Relaxed structures: P63/mmc AuSn(10-11) on Fm-3m MgO(100)

3 cells of AuSn(10-11) on 10 of MgO(100), with [01-1-1] along [01-2]; the film is strained by +1.8% and −1.7% in the plane and +0.1% along its normal. The learned potential PET-MAD placed the film on the substrate, for up to three pairs of terminations. DFT then relaxed up to 6 Å on each side of the interface, with the rest of the substrate held and the rest of the film rigid, and the same atoms of each slab alone.

The strained slab of P63/mmc AuSn(10-11) alone (24 Au and 24 Sn atoms), relaxed in r2SCAN+rVV10:
48
Lattice="2.9591 8.8772 0 -8.8772 2.9591 0 0 0 24" pbc="T T F"
Au -0.035 0.117 6.695
Au -2.008 4.063 6.695
Au -3.981 8.008 6.694
Sn -6.665 4.201 7.4
Sn 0.239 5.187 7.4
Sn -1.734 9.132 7.401
Au -4.244 2.945 7.86
Au -6.216 6.89 7.86
Au 0.688 7.877 7.86
Sn -1.707 1.748 8.046
Sn -3.679 5.694 8.046
Sn -5.652 9.638 8.047
Au 0.564 2.885 9.311
Au -1.408 6.83 9.312
Au -3.381 10.775 9.311
Sn -4.118 3.011 10.732
Sn -6.091 6.957 10.731
Sn 0.814 7.943 10.732
Au -1.497 1.854 10.902
Au -3.47 5.8 10.901
Au -5.443 9.746 10.902
Sn -7.746 3.662 11.05
Sn -0.842 4.648 11.05
Sn -2.815 8.593 11.05
Au -5.539 4.769 12.466
Au 1.365 5.756 12.466
Au -0.608 9.701 12.466
Sn -1.366 1.913 13.876
Sn -3.339 5.858 13.876
Sn -5.312 9.804 13.876
Au -7.634 3.715 14.032
Au -0.729 4.701 14.032
Au -2.702 8.647 14.032
Sn -5.037 2.552 14.197
Sn -7.01 6.497 14.197
Sn -0.105 7.484 14.197
Au -2.838 3.642 15.629
Au -4.811 7.588 15.629
Au 2.094 8.574 15.629
Au -5.137 2.471 17.009
Sn -7.529 3.74 16.965
Sn -0.624 4.726 16.965
Au -7.11 6.416 17.009
Au -0.206 7.403 17.009
Sn -2.597 8.671 16.965
Sn -2.491 1.344 17.314
Sn -4.464 5.29 17.314
Sn -6.436 9.235 17.314

The interface (24 Au, 90 Mg, 90 O and 24 Sn atoms), relaxed in r2SCAN+rVV10:
228
Lattice="2.9591 8.8772 0 -8.8772 2.9591 0 0 0 44.8" pbc="T T F"
O -4.441 1.479 7.235
O -1.482 1.479 7.235
O -7.4 4.438 7.235
O -4.441 4.438 7.235
O -1.482 4.438 7.235
O 1.477 4.438 7.235
O -4.441 7.397 7.235
O -1.482 7.397 7.235
O 1.477 7.397 7.235
O -4.441 10.357 7.235
Mg -5.921 2.959 7.251
Mg -2.962 2.959 7.251
Mg -0.003 2.959 7.251
Mg -5.921 5.918 7.251
Mg -2.962 5.918 7.251
Mg -0.003 5.918 7.251
Mg -5.921 8.877 7.251
Mg -2.962 8.877 7.251
Mg -0.003 8.877 7.251
Mg 2.956 8.877 7.251
Mg -4.441 1.479 9.339
Mg -1.482 1.479 9.339
Mg -7.4 4.439 9.339
Mg -4.441 4.439 9.339
Mg -1.482 4.439 9.339
Mg 1.477 4.439 9.339
Mg -4.441 7.397 9.339
Mg -1.482 7.397 9.339
Mg 1.477 7.397 9.339
Mg -4.441 10.357 9.339
O -5.921 2.959 9.358
O -2.962 2.959 9.358
O -0.003 2.958 9.358
O -5.921 5.918 9.358
O -2.962 5.918 9.358
O -0.003 5.918 9.358
O -5.921 8.877 9.358
O -2.962 8.877 9.358
O -0.003 8.877 9.358
O 2.956 8.877 9.358
Mg -5.92 2.959 11.434
Mg -2.961 2.959 11.434
Mg -0.002 2.959 11.434
Mg -5.92 5.918 11.434
Mg -2.961 5.918 11.434
Mg -0.002 5.918 11.434
Mg -5.92 8.877 11.434
Mg -2.961 8.877 11.434
Mg -0.002 8.877 11.434
Mg 2.957 8.877 11.434
O -1.481 1.479 11.451
O -7.399 4.438 11.451
O -4.44 4.438 11.451
O -1.481 4.438 11.451
O 1.478 4.438 11.451
O -4.44 7.397 11.451
O -1.481 7.397 11.451
O 1.478 7.397 11.451
O -4.44 10.356 11.451
O -1.481 10.356 11.451
O 0 0 13.534
Mg -4.439 1.48 13.534
Mg -1.48 1.48 13.534
O -5.918 2.959 13.534
O -2.959 2.959 13.534
O 0 2.959 13.534
Mg -7.398 4.439 13.534
Mg -4.439 4.439 13.534
Mg -1.48 4.439 13.534
Mg 1.48 4.439 13.534
O -5.918 5.918 13.534
O -2.959 5.918 13.534
O 0 5.918 13.534
Mg -4.439 7.398 13.534
Mg -1.479 7.398 13.534
Mg 1.48 7.398 13.534
O -5.918 8.877 13.534
O -2.959 8.877 13.534
O 0 8.877 13.534
Mg -4.439 10.357 13.534
Mg 0 0 15.626
O -4.439 1.48 15.626
O -1.48 1.48 15.626
Mg -5.918 2.959 15.626
Mg -2.959 2.959 15.626
Mg 0 2.959 15.626
O -7.398 4.439 15.626
O -4.439 4.439 15.626
O -1.48 4.439 15.626
O 1.48 4.439 15.626
Mg -5.918 5.918 15.626
Mg -2.959 5.918 15.626
Mg 0 5.918 15.626
O -4.439 7.398 15.626
O -1.479 7.398 15.626
O 1.48 7.398 15.626
Mg -5.918 8.877 15.626
Mg -2.959 8.877 15.626
Mg 0 8.877 15.626
O -4.439 10.357 15.626
O 0 0 17.719
Mg -4.439 1.479 17.719
Mg -1.48 1.48 17.719
O -5.918 2.959 17.719
O -2.959 2.959 17.719
O 0 2.959 17.719
Mg -7.398 4.439 17.719
Mg -4.439 4.439 17.719
Mg -1.48 4.439 17.719
Mg 1.48 4.439 17.719
O -5.918 5.918 17.719
O -2.959 5.918 17.719
O 0 5.918 17.719
Mg -4.439 7.398 17.719
Mg -1.479 7.398 17.719
Mg 1.48 7.398 17.719
O -5.918 8.877 17.719
O -2.959 8.877 17.719
O 0 8.877 17.719
Mg -4.439 10.357 17.719
O -4.44 1.483 19.822
O -1.475 1.479 19.823
Mg -5.916 2.956 19.818
Mg -2.959 2.958 19.823
Mg -0.004 2.959 19.817
O -7.399 4.438 19.814
O -4.444 4.437 19.821
O -1.476 4.433 19.82
Mg -5.917 5.919 19.816
Mg -2.958 5.917 19.82
Mg 0.001 5.918 19.82
O -7.399 7.392 19.821
O -4.443 7.394 19.819
O -1.478 7.398 19.815
O 1.485 7.4 19.822
Mg -5.918 8.877 19.822
Mg -2.959 8.878 19.821
Mg 0.002 8.878 19.823
Mg 2.956 8.875 19.818
O -4.44 10.362 19.822
Mg -1.486 1.477 21.941
O 0.014 2.935 21.948
O -8.859 2.981 21.948
O -5.938 2.978 21.944
O -2.957 2.959 21.919
Mg -7.396 4.437 21.874
Mg -4.441 4.44 21.931
Mg -1.484 4.438 21.922
Mg 1.48 4.438 21.928
O -5.942 5.899 21.938
O -2.962 5.917 21.904
O 0 5.909 21.908
Mg -4.438 7.398 21.919
Mg -1.475 7.4 21.919
Mg 1.48 7.395 21.927
O -5.917 8.876 21.913
O -2.959 8.883 21.905
O 0.011 8.876 21.918
Mg -4.438 10.356 21.935
Mg -1.472 10.352 21.927
Mg -2.977 2.969 24.036
Mg -0.032 2.993 24.042
O -1.492 4.438 24.024
O 1.474 4.423 24.014
O -4.453 4.451 24.011
Mg -2.951 5.927 24.004
Mg 0.006 5.932 24.005
Mg -5.883 5.962 24.049
O -4.43 7.402 23.999
O -1.48 7.39 23.997
O 1.486 7.385 24.013
Mg 2.926 8.836 24.043
Mg -5.911 8.865 24.032
Mg -2.961 8.865 23.999
O -4.44 10.367 24.03
O -1.467 10.35 24.001
O -1.47 1.483 24.065
Mg -5.877 2.918 24.053
Mg -0.007 8.863 24.06
O -7.404 4.431 24.361
Sn -7.236 4.38 26.702
Sn -0.581 5.369 27.016
Sn -2.457 9.193 27.002
Sn -2.314 1.899 27.249
Au -4.715 3.148 27.222
Au -6.589 7.117 27.18
Sn -4.162 5.844 27.251
Au 0.193 8.126 27.3
Sn -6.289 9.809 27.35
Au -0.09 3.021 28.432
Au -4.056 10.924 28.55
Au -2.072 7.004 28.774
Sn -4.825 3.097 30.024
Sn -6.859 7.084 29.99
Au -4.235 5.896 30.141
Sn 0.156 8.087 30.087
Au -2.165 1.991 30.158
Au -6.122 9.88 30.21
Sn -8.436 3.808 30.34
Sn -1.512 4.742 30.366
Sn -3.532 8.75 30.403
Au -6.216 4.903 31.783
Au 0.689 5.889 31.783
Au -1.284 9.835 31.783
Sn -2.02 2.065 33.13
Sn -3.993 6.01 33.13
Sn -5.965 9.955 33.13
Au -8.293 3.863 33.343
Au -1.389 4.85 33.343
Au -3.362 8.795 33.343
Sn -5.712 2.688 33.511
Sn 1.193 3.675 33.511
Sn -0.78 7.62 33.511
Au -3.5 3.79 34.864
Au -5.473 7.736 34.864
Au 1.432 8.722 34.864
Sn -8.115 3.931 36.178
Sn -1.211 4.918 36.178
Sn -3.184 8.863 36.178
Au -5.56 2.746 36.431
Au -7.533 6.691 36.431
Au -0.628 7.677 36.431
Sn -3.11 1.511 36.717
Sn -5.083 5.457 36.717
Sn 1.822 6.443 36.717
Au -0.901 2.605 37.592
Au -2.874 6.551 37.592
Au -4.847 10.496 37.592

The strained slab of P63/mmc AuSn(10-11) alone (24 Au and 24 Sn atoms), relaxed in r2SCAN+rVV10:
48
Lattice="2.9591 8.8772 0 -8.8772 2.9591 0 0 0 24" pbc="T T F"
Sn -7.345 4.252 6.591
Sn -0.44 5.239 6.591
Sn -2.413 9.184 6.591
Sn -2.323 1.807 7.05
Au -4.692 3.088 7.028
Sn -4.296 5.752 7.049
Au -6.664 7.033 7.028
Au 0.241 8.019 7.028
Sn -6.268 9.698 7.048
Au -0.123 2.944 8.27
Au -2.096 6.89 8.27
Au -4.069 10.835 8.271
Sn -4.865 3.061 9.79
Sn -6.839 7.006 9.79
Sn 0.066 7.993 9.79
Au -2.205 1.91 9.929
Au -4.178 5.855 9.928
Au -6.151 9.8 9.928
Sn -8.432 3.725 10.056
Sn -1.527 4.711 10.055
Sn -3.5 8.656 10.056
Au -6.254 4.845 11.521
Au 0.65 5.832 11.521
Au -1.323 9.777 11.521
Sn -2.059 2.007 12.867
Sn -4.032 5.952 12.867
Sn -6.004 9.898 12.867
Au -8.332 3.806 13.08
Au -1.428 4.792 13.08
Au -3.401 8.737 13.08
Sn -5.75 2.631 13.248
Sn 1.154 3.617 13.248
Sn -0.819 7.562 13.248
Au -3.539 3.733 14.602
Au -5.512 7.678 14.602
Au 1.393 8.664 14.602
Sn -8.154 3.874 15.915
Sn -1.25 4.86 15.915
Sn -3.223 8.805 15.915
Au -5.599 2.688 16.168
Au -7.572 6.633 16.168
Au -0.667 7.62 16.168
Sn -3.149 1.453 16.454
Sn -5.122 5.399 16.454
Sn 1.783 6.385 16.454
Au -0.94 2.548 17.329
Au -2.913 6.493 17.329
Au -4.886 10.438 17.329
